Relaxed surfaces of FeAlPt2 (P4/mmm)

Miller indices refer to the conventional cell with roughly a = 2.8 Å, c = 7.1 Å. A slab's termination, or an adsorbate's site, needn't be the most stable one. Unless it was free, the lattice is the bulk crystal's, which may come from another functional.

A (102) slab (8 Al, 8 Fe and 16 Pt atoms), relaxed in r2SCAN with the first 16 atoms held:
32
Lattice="2.795 0 0 0 18.2488 0 0 0 20.9405" pbc="T T F"
Pt 1.397 5.071 9.319
Pt 1.397 14.195 9.319
Pt 1.397 0.629 9.412
Al 0 2.85 9.366
Fe 0 7.412 9.366
Pt 1.397 9.753 9.412
Al 0 11.974 9.366
Fe 0 16.536 9.366
Pt 1.397 3.358 11.528
Pt 1.397 12.483 11.528
Al 0 1.138 11.575
Fe 0 5.7 11.575
Pt 1.397 8.041 11.621
Al 0 10.262 11.575
Fe 0 14.824 11.575
Pt 1.397 17.166 11.621
Al 0 4.91 7.06
Al 0 14.034 7.06
Fe 0 0.28 7.159
Pt 1.397 7.107 7.195
Fe 0 9.405 7.159
Pt 1.397 16.232 7.195
Pt 1.397 2.703 7.274
Pt 1.397 11.827 7.274
Pt 1.397 1.284 13.666
Pt 1.397 6.005 13.745
Pt 1.397 10.409 13.666
Pt 1.397 15.129 13.745
Fe 0 3.707 13.782
Fe 0 12.831 13.782
Al 0 8.202 13.88
Al 0 17.327 13.88

A (102) slab (8 Al, 8 Fe and 16 Pt atoms), relaxed in r2SCAN with the first 16 atoms held:
32
Lattice="2.795 0 0 0 18.2488 0 0 0 20.9405" pbc="T T F"
Al 0 4.91 5.81
Al 0 14.034 5.81
Fe 0 0.28 5.909
Pt 1.397 7.107 5.945
Fe 0 9.405 5.909
Pt 1.397 16.232 5.945
Pt 1.397 2.703 6.024
Pt 1.397 11.827 6.024
Al 0 2.85 8.116
Pt 1.397 5.071 8.069
Fe 0 7.412 8.116
Al 0 11.974 8.116
Pt 1.397 14.195 8.069
Fe 0 16.536 8.116
Pt 1.397 0.629 8.162
Pt 1.397 9.753 8.162
Fe 0 5.772 10.189
Fe 0 14.896 10.189
Pt 1.397 3.373 10.344
Pt 1.397 12.498 10.344
Al 0 1.136 10.363
Pt 1.397 8.041 10.367
Al 0 10.261 10.363
Pt 1.397 17.165 10.367
Pt 1.397 5.877 12.394
Pt 1.397 15.001 12.394
Pt 1.397 1.174 12.453
Pt 1.397 10.298 12.453
Fe 0 3.582 12.585
Al 0 8.071 12.612
Fe 0 12.706 12.585
Al 0 17.195 12.612

A (102) slab with C added as an adsorbate (24 Al, 1 C, 24 Fe and 48 Pt atoms, net moment 1.6 μB), relaxed in r2SCAN with the first 48 atoms held:
97
Lattice="8.3849 0 0 0 18.2488 0 0 0 20.9405" pbc="T T F"
Al 0 4.91 5.81
Al 2.795 4.91 5.81
Al 5.59 4.91 5.81
Al 0 14.034 5.81
Al 2.795 14.034 5.81
Al 5.59 14.034 5.81
Fe 0 0.28 5.909
Fe 2.795 0.28 5.909
Fe 5.59 0.28 5.909
Pt 1.397 7.107 5.945
Pt 4.192 7.107 5.945
Pt 6.987 7.107 5.945
Fe 0 9.405 5.909
Fe 2.795 9.405 5.909
Fe 5.59 9.405 5.909
Pt 1.397 16.232 5.945
Pt 4.192 16.232 5.945
Pt 6.987 16.232 5.945
Pt 1.397 2.703 6.024
Pt 4.192 2.703 6.024
Pt 6.987 2.703 6.024
Pt 1.397 11.827 6.024
Pt 4.192 11.827 6.024
Pt 6.987 11.827 6.024
Al 0 2.85 8.116
Al 2.795 2.85 8.116
Al 5.59 2.85 8.116
Pt 1.397 5.071 8.069
Pt 4.192 5.071 8.069
Pt 6.987 5.071 8.069
Fe 0 7.412 8.116
Fe 2.795 7.412 8.116
Fe 5.59 7.412 8.116
Al 0 11.974 8.116
Al 2.795 11.974 8.116
Al 5.59 11.974 8.116
Pt 1.397 14.195 8.069
Pt 4.192 14.195 8.069
Pt 6.987 14.195 8.069
Fe 0 16.536 8.116
Fe 2.795 16.536 8.116
Fe 5.59 16.536 8.116
Pt 1.397 0.629 8.162
Pt 4.192 0.629 8.162
Pt 6.987 0.629 8.162
Pt 1.397 9.753 8.162
Pt 4.192 9.753 8.162
Pt 6.987 9.753 8.162
Fe 0.001 5.773 10.179
Fe 2.794 5.773 10.179
Fe 5.59 5.771 10.179
Fe 0.027 14.878 10.202
Fe 2.767 14.878 10.202
Fe 5.59 14.901 10.174
Pt 1.397 3.387 10.334
Pt 4.189 3.375 10.349
Pt 6.991 3.375 10.349
Pt 1.397 12.464 10.319
Pt 4.193 12.498 10.347
Pt 6.987 12.498 10.347
Al 0.001 1.134 10.36
Al 2.794 1.134 10.36
Al 5.59 1.127 10.362
Pt 1.397 8.041 10.365
Pt 4.192 8.033 10.36
Pt 6.988 8.033 10.36
Al 2.799 10.258 10.37
Al 5.59 10.255 10.358
Al 8.381 10.258 10.37
Pt 1.397 17.152 10.39
Pt 4.188 17.162 10.357
Pt 6.992 17.162 10.357
Pt 1.397 5.9 12.386
Pt 4.189 5.852 12.385
Pt 6.991 5.852 12.385
Pt 4.2 10.266 12.449
Pt 6.98 10.266 12.449
Pt 4.212 15.003 12.373
Pt 6.968 15.003 12.373
Pt 1.397 1.194 12.453
Pt 4.195 1.216 12.45
Pt 6.985 1.216 12.45
Pt 1.397 10.236 12.462
Pt 1.397 15.178 12.491
Fe 0.09 3.583 12.602
Fe 2.705 3.583 12.602
Fe 5.59 3.599 12.577
Al 5.59 8.038 12.603
Al 2.802 8.056 12.609
Al 8.378 8.056 12.609
Fe 2.816 12.639 12.637
Fe 8.364 12.639 12.637
Fe 5.59 12.676 12.588
Al 5.59 17.221 12.594
Al 2.829 17.28 12.612
Al 8.351 17.28 12.612
C 1.397 13.503 13.464

A (102) slab with C added as an adsorbate (24 Al, 1 C, 24 Fe and 48 Pt atoms, net moment 1.6 μB), relaxed in r2SCAN with the first 48 atoms held:
97
Lattice="8.3849 0 0 0 18.2488 0 0 0 20.9405" pbc="T T F"
Al 0 4.91 5.81
Al 2.795 4.91 5.81
Al 5.59 4.91 5.81
Al 0 14.034 5.81
Al 2.795 14.034 5.81
Al 5.59 14.034 5.81
Fe 0 0.28 5.909
Fe 2.795 0.28 5.909
Fe 5.59 0.28 5.909
Pt 1.397 7.107 5.945
Pt 4.192 7.107 5.945
Pt 6.987 7.107 5.945
Fe 0 9.405 5.909
Fe 2.795 9.405 5.909
Fe 5.59 9.405 5.909
Pt 1.397 16.232 5.945
Pt 4.192 16.232 5.945
Pt 6.987 16.232 5.945
Pt 1.397 2.703 6.024
Pt 4.192 2.703 6.024
Pt 6.987 2.703 6.024
Pt 1.397 11.827 6.024
Pt 4.192 11.827 6.024
Pt 6.987 11.827 6.024
Al 0 2.85 8.116
Al 2.795 2.85 8.116
Al 5.59 2.85 8.116
Pt 1.397 5.071 8.069
Pt 4.192 5.071 8.069
Pt 6.987 5.071 8.069
Fe 0 7.412 8.116
Fe 2.795 7.412 8.116
Fe 5.59 7.412 8.116
Al 0 11.974 8.116
Al 2.795 11.974 8.116
Al 5.59 11.974 8.116
Pt 1.397 14.195 8.069
Pt 4.192 14.195 8.069
Pt 6.987 14.195 8.069
Fe 0 16.536 8.116
Fe 2.795 16.536 8.116
Fe 5.59 16.536 8.116
Pt 1.397 0.629 8.162
Pt 4.192 0.629 8.162
Pt 6.987 0.629 8.162
Pt 1.397 9.753 8.162
Pt 4.192 9.753 8.162
Pt 6.987 9.753 8.162
Fe 0.002 5.766 10.181
Fe 2.793 5.766 10.181
Fe 5.59 5.77 10.176
Fe 0.012 14.903 10.173
Fe 2.783 14.903 10.173
Fe 5.59 14.9 10.17
Pt 1.397 3.358 10.3
Pt 1.397 12.495 10.335
Al 0.006 1.14 10.395
Al 2.789 1.14 10.395
Al 5.59 1.128 10.366
Pt 4.186 3.367 10.357
Pt 6.993 3.367 10.357
Pt 1.397 8.029 10.36
Pt 4.192 8.032 10.36
Pt 6.988 8.032 10.36
Al 2.796 10.253 10.369
Al 5.59 10.256 10.37
Al 8.383 10.253 10.369
Pt 4.189 12.498 10.355
Pt 6.991 12.498 10.355
Pt 1.397 17.188 10.395
Pt 4.19 17.157 10.356
Pt 6.99 17.157 10.356
Pt 4.195 5.837 12.379
Pt 6.985 5.837 12.379
Pt 1.397 5.913 12.386
Pt 1.397 14.935 12.382
Pt 4.194 14.909 12.376
Pt 6.986 14.909 12.376
Pt 4.209 1.121 12.46
Pt 6.971 1.121 12.46
Pt 1.397 10.239 12.461
Pt 4.192 10.27 12.459
Pt 6.988 10.27 12.459
Pt 1.397 0.982 12.587
Fe 5.59 3.547 12.575
Fe 0.064 3.571 12.637
Fe 2.731 3.571 12.637
Al 5.59 8.043 12.599
Al 2.807 8.053 12.605
Al 8.373 8.053 12.605
Fe 0.085 12.628 12.609
Fe 2.71 12.628 12.609
Fe 5.59 12.641 12.585
Al 2.82 17.078 12.6
Al 5.59 17.12 12.584
Al 8.36 17.078 12.6
C 1.397 2.694 13.562

A (102) slab (24 Al, 24 Fe and 48 Pt atoms), relaxed in r2SCAN with the first 48 atoms held:
96
Lattice="8.3849 0 0 0 18.2488 0 0 0 20.9405" pbc="T T F"
Al 0 4.91 5.81
Al 2.795 4.91 5.81
Al 5.59 4.91 5.81
Al 0 14.034 5.81
Al 2.795 14.034 5.81
Al 5.59 14.034 5.81
Fe 0 0.28 5.909
Fe 2.795 0.28 5.909
Fe 5.59 0.28 5.909
Pt 1.397 7.107 5.945
Pt 4.192 7.107 5.945
Pt 6.987 7.107 5.945
Fe 0 9.405 5.909
Fe 2.795 9.405 5.909
Fe 5.59 9.405 5.909
Pt 1.397 16.232 5.945
Pt 4.192 16.232 5.945
Pt 6.987 16.232 5.945
Pt 1.397 2.703 6.024
Pt 4.192 2.703 6.024
Pt 6.987 2.703 6.024
Pt 1.397 11.827 6.024
Pt 4.192 11.827 6.024
Pt 6.987 11.827 6.024
Al 0 2.85 8.116
Al 2.795 2.85 8.116
Al 5.59 2.85 8.116
Pt 1.397 5.071 8.069
Pt 4.192 5.071 8.069
Pt 6.987 5.071 8.069
Fe 0 7.412 8.116
Fe 2.795 7.412 8.116
Fe 5.59 7.412 8.116
Al 0 11.974 8.116
Al 2.795 11.974 8.116
Al 5.59 11.974 8.116
Pt 1.397 14.195 8.069
Pt 4.192 14.195 8.069
Pt 6.987 14.195 8.069
Fe 0 16.536 8.116
Fe 2.795 16.536 8.116
Fe 5.59 16.536 8.116
Pt 1.397 0.629 8.162
Pt 4.192 0.629 8.162
Pt 6.987 0.629 8.162
Pt 1.397 9.753 8.162
Pt 4.192 9.753 8.162
Pt 6.987 9.753 8.162
Fe 0.003 5.772 10.184
Fe 2.792 5.772 10.184
Fe 5.59 5.773 10.184
Fe 0.01 14.897 10.184
Fe 2.785 14.897 10.184
Fe 5.59 14.899 10.18
Pt 1.397 3.378 10.332
Pt 1.397 12.5 10.334
Pt 4.189 12.5 10.348
Pt 6.991 12.5 10.348
Al 0 1.134 10.369
Al 2.795 1.134 10.369
Al 5.59 1.131 10.369
Pt 4.189 3.376 10.351
Pt 6.99 3.376 10.351
Pt 1.397 8.038 10.361
Pt 4.192 8.037 10.362
Pt 6.988 8.037 10.362
Al 2.796 10.257 10.368
Al 5.59 10.256 10.367
Al 8.384 10.257 10.368
Pt 1.397 17.165 10.362
Pt 4.191 17.161 10.361
Pt 6.989 17.161 10.361
Pt 1.397 5.903 12.394
Pt 4.191 5.855 12.388
Pt 6.989 5.855 12.388
Pt 1.397 15.031 12.398
Pt 4.19 14.979 12.382
Pt 6.99 14.979 12.382
Pt 1.397 1.145 12.46
Pt 4.192 1.178 12.454
Pt 6.988 1.178 12.454
Pt 1.397 10.266 12.46
Pt 4.191 10.303 12.453
Pt 6.988 10.303 12.453
Fe 0.098 3.568 12.597
Fe 2.697 3.568 12.597
Fe 5.59 3.579 12.571
Al 2.804 8.07 12.606
Al 5.59 8.065 12.6
Al 8.376 8.07 12.606
Fe 0.097 12.691 12.595
Fe 2.698 12.691 12.595
Fe 5.59 12.703 12.566
Al 2.805 17.197 12.606
Al 5.59 17.19 12.598
Al 8.375 17.197 12.606

A (102) slab with O added as an adsorbate (24 Al, 24 Fe, 1 O and 48 Pt atoms, net moment 0.3 μB), relaxed in r2SCAN with the first 48 atoms held:
97
Lattice="8.3849 0 0 0 18.2488 0 0 0 20.9405" pbc="T T F"
Al 0 4.91 5.81
Al 2.795 4.91 5.81
Al 5.59 4.91 5.81
Al 0 14.034 5.81
Al 2.795 14.034 5.81
Al 5.59 14.034 5.81
Fe 0 0.28 5.909
Fe 2.795 0.28 5.909
Fe 5.59 0.28 5.909
Pt 1.397 7.107 5.945
Pt 4.192 7.107 5.945
Pt 6.987 7.107 5.945
Fe 0 9.405 5.909
Fe 2.795 9.405 5.909
Fe 5.59 9.405 5.909
Pt 1.397 16.232 5.945
Pt 4.192 16.232 5.945
Pt 6.987 16.232 5.945
Pt 1.397 2.703 6.024
Pt 4.192 2.703 6.024
Pt 6.987 2.703 6.024
Pt 1.397 11.827 6.024
Pt 4.192 11.827 6.024
Pt 6.987 11.827 6.024
Al 0 2.85 8.116
Al 2.795 2.85 8.116
Al 5.59 2.85 8.116
Pt 1.397 5.071 8.069
Pt 4.192 5.071 8.069
Pt 6.987 5.071 8.069
Fe 0 7.412 8.116
Fe 2.795 7.412 8.116
Fe 5.59 7.412 8.116
Al 0 11.974 8.116
Al 2.795 11.974 8.116
Al 5.59 11.974 8.116
Pt 1.397 14.195 8.069
Pt 4.192 14.195 8.069
Pt 6.987 14.195 8.069
Fe 0 16.536 8.116
Fe 2.795 16.536 8.116
Fe 5.59 16.536 8.116
Pt 1.397 0.629 8.162
Pt 4.192 0.629 8.162
Pt 6.987 0.629 8.162
Pt 1.397 9.753 8.162
Pt 4.192 9.753 8.162
Pt 6.987 9.753 8.162
Fe 0.017 5.769 10.189
Fe 2.778 5.769 10.189
Fe 5.59 5.786 10.168
Fe 0 14.901 10.182
Fe 2.794 14.901 10.182
Fe 5.59 14.904 10.181
Pt 1.397 3.363 10.34
Pt 1.397 12.514 10.334
Pt 4.19 12.509 10.347
Pt 6.99 12.509 10.347
Al 2.796 1.141 10.366
Al 5.59 1.137 10.359
Al 8.384 1.141 10.366
Pt 4.189 3.381 10.354
Pt 6.991 3.381 10.354
Pt 1.397 8.029 10.392
Pt 4.191 8.052 10.357
Pt 6.989 8.052 10.357
Al 0 10.266 10.359
Al 2.794 10.266 10.359
Al 5.59 10.263 10.362
Pt 1.397 17.166 10.355
Pt 4.191 17.168 10.36
Pt 6.989 17.168 10.36
Pt 4.197 1.173 12.446
Pt 6.983 1.173 12.446
Pt 4.21 5.929 12.365
Pt 6.97 5.929 12.365
Pt 1.397 6.121 12.446
Pt 4.19 15.008 12.387
Pt 6.99 15.008 12.387
Pt 1.397 15.057 12.387
Pt 1.397 1.123 12.452
Pt 1.397 10.347 12.451
Pt 4.194 10.373 12.45
Pt 6.986 10.373 12.45
Fe 2.859 3.581 12.64
Fe 5.59 3.595 12.602
Fe 8.321 3.581 12.64
Al 5.59 8.145 12.601
Al 2.824 8.189 12.608
Al 8.356 8.189 12.608
Fe 0.092 12.745 12.598
Fe 2.703 12.745 12.598
Fe 5.59 12.756 12.571
Al 2.804 17.21 12.61
Al 5.59 17.198 12.605
Al 8.376 17.21 12.61
O 1.397 4.329 13.573

A (102) slab with O added as an adsorbate (24 Al, 24 Fe, 1 O and 48 Pt atoms, net moment 0.3 μB), relaxed in r2SCAN with the first 48 atoms held:
97
Lattice="8.3849 0 0 0 18.2488 0 0 0 20.9405" pbc="T T F"
Al 0 4.91 5.81
Al 2.795 4.91 5.81
Al 5.59 4.91 5.81
Al 0 14.034 5.81
Al 2.795 14.034 5.81
Al 5.59 14.034 5.81
Fe 0 0.28 5.909
Fe 2.795 0.28 5.909
Fe 5.59 0.28 5.909
Pt 1.397 7.107 5.945
Pt 4.192 7.107 5.945
Pt 6.987 7.107 5.945
Fe 0 9.405 5.909
Fe 2.795 9.405 5.909
Fe 5.59 9.405 5.909
Pt 1.397 16.232 5.945
Pt 4.192 16.232 5.945
Pt 6.987 16.232 5.945
Pt 1.397 2.703 6.024
Pt 4.192 2.703 6.024
Pt 6.987 2.703 6.024
Pt 1.397 11.827 6.024
Pt 4.192 11.827 6.024
Pt 6.987 11.827 6.024
Al 0 2.85 8.116
Al 2.795 2.85 8.116
Al 5.59 2.85 8.116
Pt 1.397 5.071 8.069
Pt 4.192 5.071 8.069
Pt 6.987 5.071 8.069
Fe 0 7.412 8.116
Fe 2.795 7.412 8.116
Fe 5.59 7.412 8.116
Al 0 11.974 8.116
Al 2.795 11.974 8.116
Al 5.59 11.974 8.116
Pt 1.397 14.195 8.069
Pt 4.192 14.195 8.069
Pt 6.987 14.195 8.069
Fe 0 16.536 8.116
Fe 2.795 16.536 8.116
Fe 5.59 16.536 8.116
Pt 1.397 0.629 8.162
Pt 4.192 0.629 8.162
Pt 6.987 0.629 8.162
Pt 1.397 9.753 8.162
Pt 4.192 9.753 8.162
Pt 6.987 9.753 8.162
Fe 0.015 5.781 10.169
Fe 2.78 5.782 10.169
Fe 5.59 5.776 10.163
Fe 0.014 14.891 10.179
Fe 2.781 14.891 10.179
Fe 5.59 14.896 10.167
Pt 4.196 3.374 10.344
Pt 6.984 3.374 10.344
Pt 1.397 12.474 10.326
Al 2.799 1.131 10.372
Al 5.59 1.13 10.372
Al 8.381 1.131 10.372
Pt 1.397 3.368 10.357
Pt 4.194 8.029 10.354
Pt 6.986 8.029 10.354
Pt 1.397 8.065 10.394
Al 0.003 10.271 10.39
Al 2.792 10.27 10.39
Al 5.59 10.266 10.361
Pt 4.184 12.507 10.379
Pt 6.996 12.507 10.379
Pt 1.397 17.166 10.355
Pt 4.191 17.151 10.353
Pt 6.989 17.151 10.353
Pt 1.397 5.731 12.38
Pt 4.201 5.796 12.368
Pt 6.979 5.795 12.368
Pt 4.19 14.942 12.366
Pt 6.99 14.942 12.366
Pt 1.398 15.02 12.38
Pt 4.199 1.095 12.467
Pt 6.981 1.095 12.467
Pt 1.397 1.153 12.456
Pt 1.397 10.035 12.539
Pt 4.207 10.206 12.451
Pt 6.973 10.206 12.451
Fe 2.888 3.489 12.591
Fe 5.59 3.482 12.629
Fe 8.292 3.489 12.591
Al 2.803 7.917 12.591
Al 8.377 7.917 12.591
Al 5.59 7.992 12.595
Fe 5.59 12.628 12.619
Al 5.59 17.118 12.595
Al 2.799 17.164 12.598
Al 8.381 17.164 12.598
Fe 2.814 12.651 12.669
Fe 8.367 12.651 12.67
O 1.398 11.885 13.648
